Relaxed structures from a DFT study of B on C's site at the Si core of the Frank partial of vacancy type in SiC (P63mc)

They can include metastable forms and reference structures, such as a clean host or a free molecule. Learned potentials proposed many of the starting structures, and made any amorphous part.

The defect in the perfect supercell (BC383Si384, charge +1, net moment 2 μB), relaxed in r2SCAN:
768
Lattice="15.992 -20.1532 0 15.992 20.1532 0 0 0 12.3107" pbc="T T T"
C 10.661 -13.226 0
C 15.992 -13.221 -0.001
Si 14.214 -12.591 0
Si 19.547 -12.591 -0.001
C 8.884 -10.702 0
C 14.215 -10.698 0
C 19.546 -10.698 0
Si 10.661 -10.077 0
Si 15.992 -10.074 0
Si 21.323 -10.075 0
C 10.661 -8.189 0
C 15.992 -8.187 0
C 21.323 -8.188 0
Si 7.109 -7.562 -0.001
Si 12.438 -7.557 0
Si 17.769 -7.556 0
Si 23.1 -7.558 0
C 7.11 -5.666 -0.001
C 12.438 -5.663 0
C 17.769 -5.662 0
C 23.1 -5.663 0
Si 5.333 -5.047 0
Si 10.662 -5.04 -0.001
Si 15.992 -5.039 0
Si 21.322 -5.039 0
Si 26.653 -5.042 0.001
C 5.334 -3.155 -0.001
C 10.662 -3.151 -0.001
C 15.992 -3.151 0
C 21.323 -3.151 0
C 26.654 -3.152 0.001
Si 3.556 -2.53 0.003
Si 14.215 -2.52 0
Si 19.545 -2.52 0
Si 24.875 -2.521 0.001
C 14.215 -0.626 0
C 19.546 -0.626 0
C 24.876 -0.626 0.001
Si 10.665 -0.001 -0.001
Si 15.992 -0.002 0
Si 21.322 -0.002 0.001
Si 26.649 0 0.001
C 10.661 1.887 -0.001
C 15.992 1.886 0
C 21.323 1.886 0
C 26.652 1.888 0
Si 12.44 2.518 0
Si 17.769 2.517 0
Si 23.098 2.519 0.001
Si 28.425 2.524 0.001
C 12.438 4.412 0
C 17.769 4.411 0
C 23.099 4.412 0
C 28.43 4.417 0
Si 10.662 5.037 -0.001
Si 15.992 5.035 0
Si 21.322 5.035 0
Si 26.651 5.04 0
C 10.661 6.925 0
C 15.992 6.922 0
C 21.323 6.923 0
Si 8.885 7.558 -0.001
Si 14.215 7.553 0
Si 19.546 7.553 0
Si 24.875 7.557 0
C 14.214 9.447 0
C 19.546 9.447 0
C 8.884 9.451 0
Si 10.661 10.073 0
Si 15.992 10.068 0
Si 21.323 10.07 -0.001
C 10.661 11.963 0
C 15.992 11.956 -0.001
Si 12.438 12.59 0.001
Si 17.77 12.583 -0.001
C 12.438 14.487 0.001
Si 14.22 17.624 0.002
Si 15.095 -17.617 1.54
C 15.102 -15.729 1.538
Si 13.324 -15.108 1.539
Si 18.66 -15.107 1.538
C 13.325 -13.223 1.539
C 18.658 -13.222 1.538
Si 11.548 -12.593 1.539
Si 16.881 -12.59 1.539
C 11.549 -10.7 1.539
C 16.881 -10.698 1.539
C 22.211 -10.7 1.539
Si 7.996 -10.08 1.539
Si 13.326 -10.075 1.539
Si 18.658 -10.074 1.539
C 7.996 -8.191 1.539
C 13.326 -8.187 1.539
C 18.657 -8.187 1.539
C 23.988 -8.189 1.539
Si 9.773 -7.559 1.539
Si 15.103 -7.556 1.539
Si 20.434 -7.557 1.539
Si 25.765 -7.56 1.539
C 9.773 -5.664 1.538
C 15.103 -5.662 1.539
C 20.434 -5.663 1.539
C 25.765 -5.664 1.539
Si 7.997 -5.043 1.538
Si 13.327 -5.039 1.538
Si 18.657 -5.039 1.539
Si 23.988 -5.04 1.539
C 2.688 -3.194 1.538
C 7.997 -3.153 1.538
C 13.327 -3.151 1.538
C 18.657 -3.151 1.539
C 23.988 -3.151 1.539
C 29.32 -3.153 1.54
Si 6.221 -2.524 1.537
Si 11.551 -2.52 1.538
Si 16.881 -2.52 1.539
Si 22.21 -2.52 1.539
Si 27.541 -2.522 1.54
B 0.897 -0.661 1.549
C 6.224 -0.626 1.536
C 11.55 -0.626 1.538
C 16.881 -0.626 1.539
C 22.211 -0.626 1.539
C 27.538 -0.626 1.54
Si 2.73 0.043 1.524
Si 8.004 0 1.538
Si 13.328 -0.002 1.538
Si 18.657 -0.002 1.539
Si 23.986 -0.001 1.54
Si 29.309 0.003 1.542
C 2.681 1.918 1.535
C 7.997 1.888 1.538
C 13.326 1.886 1.538
C 18.657 1.886 1.539
C 23.988 1.887 1.539
C 29.317 1.89 1.54
Si 4.459 2.539 1.537
Si 9.776 2.52 1.538
Si 15.104 2.517 1.539
Si 20.433 2.517 1.539
Si 25.762 2.52 1.54
C 4.449 4.426 1.538
C 9.773 4.413 1.538
C 15.103 4.411 1.539
C 20.434 4.411 1.539
C 25.765 4.414 1.539
Si 7.998 5.04 1.538
Si 13.327 5.035 1.538
Si 18.657 5.035 1.539
Si 23.986 5.037 1.539
C 7.996 6.927 1.538
C 13.326 6.923 1.539
C 18.657 6.922 1.539
C 23.988 6.925 1.539
Si 6.22 7.56 1.538
Si 11.55 7.555 1.539
Si 16.88 7.552 1.539
Si 22.21 7.555 1.539
C 11.549 9.449 1.539
C 16.881 9.446 1.539
C 22.211 9.449 1.539
Si 7.996 10.076 1.539
Si 13.326 10.07 1.539
Si 18.658 10.068 1.539
C 13.325 11.958 1.539
C 18.659 11.956 1.539
Si 15.102 12.583 1.539
Si 20.439 12.583 1.539
C 15.102 14.476 1.54
C 20.444 14.473 1.538
Si 13.328 15.107 1.54
Si 18.667 15.085 1.538
Si 16.886 17.561 1.544
C 15.981 -18.234 3.089
Si 17.771 -17.623 3.079
C 17.769 -15.732 3.077
Si 15.991 -15.107 3.078
C 10.661 -13.226 3.078
C 15.992 -13.222 3.078
C 21.324 -13.223 3.078
Si 14.214 -12.591 3.078
Si 19.547 -12.591 3.078
C 8.884 -10.702 3.078
C 14.215 -10.698 3.078
C 19.546 -10.698 3.078
Si 10.661 -10.077 3.078
Si 15.992 -10.074 3.078
Si 21.323 -10.075 3.078
C 10.661 -8.189 3.078
C 15.992 -8.187 3.078
C 21.323 -8.188 3.078
Si 7.109 -7.562 3.078
Si 12.438 -7.557 3.078
Si 17.769 -7.556 3.078
Si 23.099 -7.558 3.078
C 7.109 -5.666 3.078
C 12.438 -5.663 3.077
C 17.769 -5.662 3.078
C 23.1 -5.663 3.078
Si 5.333 -5.047 3.076
Si 10.662 -5.04 3.077
Si 15.992 -5.039 3.077
Si 21.322 -5.039 3.078
Si 26.653 -5.042 3.078
C 5.334 -3.155 3.077
C 10.662 -3.151 3.077
C 15.992 -3.151 3.078
C 21.323 -3.151 3.078
C 26.653 -3.152 3.078
Si 3.554 -2.531 3.072
Si 8.886 -2.521 3.077
Si 14.215 -2.52 3.077
Si 19.545 -2.52 3.078
Si 24.875 -2.521 3.078
C 3.565 -0.63 3.08
C 8.886 -0.626 3.077
C 14.215 -0.626 3.077
C 19.546 -0.626 3.078
C 24.875 -0.626 3.078
C 30.183 -0.629 3.089
Si 5.348 0.004 3.076
Si 10.664 -0.001 3.077
Si 15.992 -0.002 3.078
Si 21.322 -0.002 3.078
Si 26.648 0 3.079
Si 31.936 0.046 3.122
C 5.333 1.89 3.076
C 10.661 1.887 3.077
C 15.992 1.886 3.078
C 21.323 1.886 3.078
C 26.652 1.888 3.079
Si 7.114 2.523 3.078
Si 12.44 2.518 3.077
Si 17.769 2.517 3.078
Si 23.098 2.519 3.078
Si 28.425 2.524 3.079
C 7.109 4.415 3.077
C 12.438 4.412 3.078
C 17.769 4.411 3.078
C 23.099 4.412 3.078
C 28.43 4.416 3.078
Si 5.334 5.045 3.079
Si 10.662 5.037 3.077
Si 15.992 5.035 3.078
Si 21.322 5.035 3.078
Si 26.651 5.04 3.078
C 10.661 6.925 3.078
C 15.992 6.922 3.078
C 21.323 6.923 3.078
Si 8.885 7.557 3.078
Si 14.215 7.553 3.078
Si 19.546 7.553 3.078
Si 24.875 7.557 3.078
C 14.214 9.447 3.078
C 19.546 9.447 3.078
C 8.884 9.451 3.078
Si 10.661 10.073 3.078
Si 15.992 10.068 3.078
Si 21.323 10.07 3.079
C 10.661 11.962 3.078
C 15.991 11.956 3.079
C 21.325 11.958 3.079
Si 12.438 12.59 3.078
Si 17.77 12.583 3.079
C 12.438 14.487 3.079
C 17.77 14.476 3.079
Si 15.988 15.085 3.085
C 15.981 16.961 3.096
Si 14.217 17.624 3.08
Si 15.094 -17.613 4.628
C 15.1 -15.727 4.621
Si 13.322 -15.107 4.617
Si 18.658 -15.109 4.616
C 13.325 -13.222 4.617
C 18.658 -13.223 4.616
Si 11.548 -12.593 4.616
Si 16.881 -12.59 4.616
C 11.549 -10.7 4.617
C 16.881 -10.698 4.616
C 22.211 -10.7 4.617
Si 7.996 -10.079 4.617
Si 13.326 -10.075 4.617
Si 18.658 -10.074 4.617
C 7.997 -8.191 4.617
C 13.326 -8.188 4.616
C 18.657 -8.187 4.617
C 23.988 -8.189 4.617
Si 9.773 -7.559 4.617
Si 15.103 -7.556 4.616
Si 20.434 -7.557 4.617
Si 25.765 -7.56 4.617
C 9.773 -5.664 4.616
C 15.103 -5.662 4.616
C 20.434 -5.662 4.617
C 25.765 -5.664 4.617
Si 7.997 -5.042 4.616
Si 13.327 -5.039 4.616
Si 18.657 -5.039 4.616
Si 23.987 -5.041 4.617
C 2.664 -3.154 4.614
C 7.997 -3.152 4.616
C 13.327 -3.151 4.616
C 18.657 -3.151 4.617
C 23.988 -3.151 4.617
C 29.317 -3.155 4.62
Si 6.22 -2.523 4.616
Si 11.55 -2.52 4.616
Si 16.881 -2.52 4.616
Si 22.21 -2.52 4.617
Si 27.539 -2.523 4.617
C 0.886 -0.63 4.624
C 6.221 -0.627 4.617
C 11.55 -0.626 4.616
C 16.881 -0.626 4.616
C 22.211 -0.626 4.617
C 27.534 -0.627 4.62
Si 2.665 0.002 4.613
Si 8.001 0 4.616
Si 13.328 -0.002 4.616
Si 18.657 -0.002 4.617
Si 23.985 -0.001 4.617
Si 29.302 0.005 4.631
C 2.664 1.889 4.614
C 7.997 1.887 4.616
C 13.326 1.886 4.616
C 18.657 1.886 4.617
C 23.987 1.887 4.617
C 29.316 1.891 4.619
Si 4.444 2.523 4.616
Si 9.776 2.519 4.616
Si 15.104 2.517 4.616
Si 20.433 2.517 4.617
Si 25.762 2.52 4.617
C 4.442 4.416 4.615
C 9.773 4.413 4.616
C 15.103 4.411 4.616
C 20.434 4.411 4.617
C 25.764 4.414 4.617
Si 7.998 5.039 4.617
Si 13.327 5.035 4.616
Si 18.657 5.035 4.617
Si 23.986 5.037 4.617
C 7.996 6.926 4.616
C 13.326 6.923 4.617
C 18.657 6.923 4.617
C 23.988 6.925 4.617
Si 6.22 7.56 4.617
Si 11.55 7.555 4.616
Si 16.881 7.552 4.617
Si 22.21 7.555 4.617
C 11.549 9.449 4.617
C 16.881 9.447 4.617
C 22.212 9.449 4.617
Si 7.996 10.076 4.617
Si 13.326 10.07 4.617
Si 18.658 10.069 4.617
C 13.325 11.958 4.617
C 18.658 11.958 4.618
Si 15.102 12.582 4.62
Si 20.435 12.589 4.617
C 15.099 14.474 4.624
C 20.434 14.486 4.616
Si 13.326 15.106 4.619
Si 18.657 15.106 4.614
Si 16.877 17.623 4.612
C 15.99 -18.262 6.155
Si 17.77 -17.629 6.155
C 17.768 -15.737 6.154
Si 15.993 -15.106 6.157
C 10.661 -13.226 6.155
C 15.993 -13.222 6.156
C 21.323 -13.226 6.155
Si 14.215 -12.591 6.155
Si 19.547 -12.592 6.155
C 8.885 -10.702 6.155
C 14.215 -10.699 6.155
C 19.546 -10.699 6.155
Si 10.661 -10.077 6.155
Si 15.992 -10.074 6.155
Si 21.323 -10.076 6.155
C 10.661 -8.189 6.155
C 15.992 -8.187 6.155
C 21.323 -8.188 6.155
Si 7.108 -7.56 6.155
Si 12.438 -7.557 6.155
Si 17.769 -7.556 6.155
Si 23.099 -7.558 6.155
C 7.107 -5.665 6.155
C 12.438 -5.663 6.155
C 17.769 -5.662 6.155
C 23.099 -5.663 6.156
Si 5.331 -5.043 6.154
Si 10.662 -5.04 6.155
Si 15.992 -5.039 6.155
Si 21.322 -5.039 6.155
Si 26.652 -5.043 6.156
C 5.33 -3.152 6.154
C 10.661 -3.151 6.155
C 15.992 -3.151 6.155
C 21.323 -3.151 6.156
C 26.653 -3.152 6.157
Si 3.553 -2.523 6.153
Si 8.885 -2.521 6.155
Si 14.215 -2.52 6.155
Si 19.545 -2.52 6.155
Si 24.874 -2.521 6.156
C 3.552 -0.626 6.152
C 8.885 -0.626 6.155
C 14.215 -0.626 6.155
C 19.546 -0.626 6.155
C 24.874 -0.626 6.157
C 30.203 -0.626 6.158
Si 5.332 0 6.154
Si 10.663 -0.001 6.154
Si 15.992 -0.002 6.155
Si 21.322 -0.002 6.156
Si 26.647 0.001 6.16
Si 31.974 0.006 6.164
C 5.33 1.888 6.154
C 10.661 1.887 6.155
C 15.992 1.886 6.155
C 21.322 1.886 6.156
C 26.651 1.888 6.157
Si 7.109 2.52 6.155
Si 12.439 2.518 6.155
Si 17.769 2.517 6.155
Si 23.098 2.519 6.156
Si 28.424 2.525 6.158
C 7.107 4.414 6.154
C 12.438 4.412 6.155
C 17.769 4.411 6.155
C 23.099 4.412 6.156
C 28.428 4.416 6.156
Si 5.332 5.04 6.155
Si 10.662 5.037 6.155
Si 15.992 5.035 6.155
Si 21.322 5.036 6.155
Si 26.65 5.04 6.156
C 10.661 6.925 6.155
C 15.992 6.923 6.155
C 21.323 6.923 6.156
Si 8.885 7.557 6.155
Si 14.215 7.553 6.155
Si 19.546 7.553 6.156
Si 24.875 7.557 6.155
C 14.215 9.448 6.156
C 19.547 9.448 6.156
C 8.884 9.451 6.155
Si 10.661 10.074 6.155
Si 15.993 10.069 6.156
Si 21.323 10.072 6.156
C 10.661 11.963 6.156
C 15.993 11.957 6.157
C 21.323 11.962 6.155
Si 12.437 12.591 6.156
Si 17.769 12.589 6.156
C 12.437 14.487 6.157
C 17.768 14.486 6.155
Si 15.991 15.105 6.156
C 15.99 16.999 6.157
Si 14.213 17.629 6.156
Si 15.101 -17.626 7.694
C 15.103 -15.735 7.694
Si 13.325 -15.11 7.694
Si 18.659 -15.111 7.693
C 13.327 -13.224 7.694
C 18.658 -13.224 7.693
Si 11.548 -12.594 7.694
Si 16.882 -12.59 7.694
C 11.55 -10.7 7.694
C 16.881 -10.698 7.694
C 22.211 -10.701 7.694
Si 7.996 -10.079 7.694
Si 13.326 -10.075 7.694
Si 18.658 -10.074 7.694
C 7.996 -8.19 7.694
C 13.326 -8.188 7.694
C 18.657 -8.187 7.694
C 23.988 -8.189 7.694
Si 9.773 -7.558 7.694
Si 15.103 -7.556 7.694
Si 20.434 -7.557 7.694
Si 25.764 -7.56 7.695
C 9.773 -5.663 7.694
C 15.103 -5.662 7.694
C 20.434 -5.662 7.694
C 25.764 -5.664 7.695
Si 7.996 -5.042 7.693
Si 13.327 -5.039 7.694
Si 18.657 -5.039 7.694
Si 23.987 -5.041 7.695
C 2.665 -3.153 7.693
C 7.995 -3.152 7.693
C 13.327 -3.151 7.694
C 18.657 -3.151 7.694
C 23.988 -3.151 7.695
C 29.318 -3.153 7.696
Si 6.219 -2.522 7.693
Si 11.55 -2.52 7.693
Si 16.88 -2.52 7.694
Si 22.21 -2.52 7.695
Si 27.54 -2.522 7.695
C 0.889 -0.627 7.694
C 6.219 -0.626 7.692
C 11.55 -0.626 7.693
C 16.881 -0.626 7.694
C 22.211 -0.626 7.695
C 27.54 -0.626 7.696
Si 2.667 0.001 7.692
Si 7.997 -0.001 7.693
Si 13.328 -0.002 7.694
Si 18.657 -0.002 7.694
Si 23.985 -0.001 7.695
Si 29.312 0.002 7.696
C 2.665 1.889 7.692
C 7.996 1.887 7.693
C 13.326 1.886 7.694
C 18.657 1.886 7.694
C 23.987 1.887 7.695
C 29.318 1.889 7.695
Si 4.444 2.521 7.693
Si 9.774 2.519 7.693
Si 15.104 2.517 7.694
Si 20.433 2.517 7.695
Si 25.761 2.521 7.695
C 4.442 4.415 7.693
C 9.773 4.413 7.693
C 15.103 4.411 7.694
C 20.434 4.411 7.694
C 25.764 4.414 7.695
Si 7.997 5.038 7.693
Si 13.327 5.035 7.694
Si 18.657 5.035 7.694
Si 23.986 5.038 7.694
C 7.996 6.926 7.694
C 13.326 6.923 7.694
C 18.657 6.922 7.694
C 23.988 6.925 7.694
Si 6.22 7.559 7.693
Si 11.55 7.555 7.694
Si 16.881 7.552 7.694
Si 22.21 7.555 7.694
C 11.55 9.45 7.694
C 16.881 9.447 7.694
C 22.212 9.45 7.694
Si 7.996 10.076 7.694
Si 13.327 10.071 7.694
Si 18.658 10.071 7.694
C 13.326 11.961 7.695
C 18.658 11.96 7.694
Si 15.104 12.589 7.695
Si 20.435 12.591 7.694
C 15.103 14.486 7.695
C 20.434 14.488 7.694
Si 13.326 15.109 7.695
Si 18.657 15.109 7.694
Si 16.881 17.628 7.695
Si 15.984 -20.146 9.225
C 15.991 -18.261 9.233
Si 17.771 -17.629 9.231
C 17.769 -15.736 9.232
Si 15.993 -15.106 9.23
C 10.661 -13.226 9.233
C 15.993 -13.221 9.232
C 21.323 -13.226 9.232
Si 14.215 -12.591 9.233
Si 19.547 -12.592 9.232
C 8.885 -10.702 9.233
C 14.215 -10.699 9.233
C 19.546 -10.699 9.232
Si 10.661 -10.077 9.233
Si 15.992 -10.074 9.233
Si 21.323 -10.076 9.233
C 10.661 -8.189 9.232
C 15.992 -8.187 9.233
C 21.323 -8.188 9.233
Si 7.108 -7.56 9.233
Si 12.438 -7.557 9.233
Si 17.769 -7.556 9.233
Si 23.099 -7.558 9.233
C 7.107 -5.665 9.232
C 12.438 -5.663 9.232
C 17.769 -5.662 9.233
C 23.099 -5.663 9.233
Si 5.331 -5.043 9.232
Si 10.662 -5.04 9.232
Si 15.992 -5.039 9.233
Si 21.322 -5.039 9.233
Si 26.652 -5.042 9.233
C 5.33 -3.152 9.232
C 10.662 -3.151 9.232
C 15.992 -3.151 9.233
C 21.323 -3.151 9.233
C 26.653 -3.152 9.234
Si 3.554 -2.523 9.232
Si 8.886 -2.521 9.231
Si 14.215 -2.52 9.232
Si 19.545 -2.52 9.233
Si 24.875 -2.521 9.234
C 3.554 -0.626 9.229
C 8.886 -0.626 9.23
C 14.215 -0.626 9.232
C 19.546 -0.626 9.233
C 24.876 -0.626 9.234
C 30.206 -0.625 9.234
Si 5.333 0 9.23
Si 10.664 -0.001 9.232
Si 15.992 -0.002 9.233
Si 21.322 -0.001 9.234
Si 26.649 0.001 9.232
C 5.331 1.888 9.231
C 10.662 1.887 9.232
C 15.992 1.886 9.233
C 21.322 1.886 9.233
C 26.652 1.888 9.233
Si 7.11 2.52 9.231
Si 12.44 2.518 9.232
Si 17.769 2.517 9.233
Si 23.097 2.519 9.234
Si 28.425 2.525 9.232
C 7.108 4.414 9.232
C 12.438 4.412 9.233
C 17.768 4.411 9.233
C 23.099 4.412 9.233
C 28.429 4.416 9.233
Si 5.332 5.041 9.231
Si 10.662 5.037 9.232
Si 15.992 5.035 9.233
Si 21.321 5.036 9.233
Si 26.65 5.04 9.233
C 10.661 6.925 9.232
C 15.992 6.923 9.233
C 21.323 6.923 9.233
Si 8.885 7.557 9.232
Si 14.215 7.554 9.233
Si 19.546 7.553 9.233
Si 24.875 7.557 9.233
C 14.215 9.448 9.233
C 19.546 9.448 9.233
C 8.884 9.451 9.233
Si 10.661 10.074 9.233
Si 15.993 10.069 9.233
Si 21.323 10.072 9.233
C 10.661 11.963 9.233
C 15.993 11.958 9.232
C 21.323 11.962 9.232
Si 12.438 12.591 9.233
Si 17.769 12.589 9.233
C 12.437 14.487 9.233
C 17.769 14.486 9.233
Si 15.991 15.106 9.233
C 15.992 17 9.234
Si 14.215 17.63 9.235
Si 15.095 -17.611 10.76
C 15.1 -15.726 10.767
Si 13.322 -15.107 10.771
Si 18.659 -15.108 10.77
C 13.325 -13.222 10.772
C 18.658 -13.223 10.771
Si 11.548 -12.593 10.772
Si 16.881 -12.59 10.771
C 11.549 -10.7 10.772
C 16.881 -10.698 10.772
C 22.211 -10.7 10.771
Si 7.996 -10.079 10.772
Si 13.326 -10.075 10.772
Si 18.658 -10.074 10.771
C 7.997 -8.191 10.771
C 13.326 -8.188 10.771
C 18.657 -8.187 10.772
C 23.988 -8.189 10.772
Si 9.773 -7.559 10.771
Si 15.103 -7.556 10.772
Si 20.434 -7.557 10.772
Si 25.765 -7.56 10.772
C 9.773 -5.664 10.771
C 15.103 -5.662 10.772
C 20.434 -5.663 10.772
C 25.765 -5.664 10.773
Si 7.997 -5.042 10.771
Si 13.327 -5.039 10.771
Si 18.657 -5.039 10.772
Si 23.987 -5.041 10.772
C 2.665 -3.153 10.773
C 7.997 -3.152 10.771
C 13.327 -3.151 10.771
C 18.657 -3.151 10.772
C 23.988 -3.151 10.773
C 29.319 -3.154 10.773
Si 6.221 -2.523 10.769
Si 11.55 -2.52 10.771
Si 16.88 -2.52 10.772
Si 22.21 -2.52 10.772
Si 27.54 -2.523 10.774
C 0.891 -0.628 10.765
C 6.225 -0.627 10.765
C 11.55 -0.626 10.771
C 16.881 -0.626 10.772
C 22.211 -0.626 10.772
C 27.539 -0.626 10.773
Si 2.672 0.003 10.768
Si 8.003 0 10.769
Si 13.328 -0.002 10.771
Si 18.657 -0.002 10.772
Si 23.986 -0.001 10.773
Si 29.308 0.006 10.762
C 2.666 1.89 10.771
C 7.997 1.887 10.77
C 13.326 1.886 10.771
C 18.657 1.886 10.772
C 23.988 1.887 10.772
C 29.318 1.892 10.771
Si 4.446 2.523 10.769
Si 9.776 2.52 10.771
Si 15.104 2.517 10.772
Si 20.433 2.518 10.772
Si 25.762 2.521 10.773
C 4.443 4.416 10.771
C 9.773 4.413 10.771
C 15.103 4.411 10.772
C 20.434 4.411 10.772
C 25.765 4.414 10.772
Si 7.998 5.039 10.77
Si 13.327 5.035 10.771
Si 18.657 5.035 10.772
Si 23.986 5.037 10.772
C 7.996 6.927 10.771
C 13.326 6.923 10.772
C 18.657 6.923 10.772
C 23.988 6.925 10.772
Si 6.22 7.56 10.77
Si 11.55 7.555 10.771
Si 16.88 7.553 10.772
Si 22.21 7.555 10.771
C 11.549 9.449 10.772
C 16.881 9.447 10.772
C 22.212 9.449 10.771
Si 7.996 10.076 10.772
Si 13.326 10.07 10.772
Si 18.658 10.069 10.771
C 13.325 11.959 10.772
C 18.658 11.958 10.771
Si 15.102 12.583 10.77
Si 20.435 12.59 10.771
C 15.1 14.475 10.767
C 20.435 14.486 10.771
Si 13.326 15.107 10.772
Si 18.657 15.106 10.773
Si 16.879 17.624 10.778
Si 15.958 -20.098 12.261
C 15.985 -18.231 12.3
Si 17.774 -17.618 12.305
C 17.77 -15.73 12.309
Si 15.991 -15.106 12.309
C 21.324 -13.223 12.309
Si 8.886 -2.521 12.309
C 3.576 -0.63 12.296
C 8.886 -0.626 12.309
C 30.196 -0.628 12.309
Si 5.352 0.004 12.305
C 5.334 1.891 12.308
Si 7.115 2.523 12.308
C 7.109 4.415 12.309
Si 5.334 5.045 12.307
C 21.325 11.958 12.309
C 17.77 14.476 12.309
Si 15.989 15.087 12.306
C 15.984 16.965 12.297
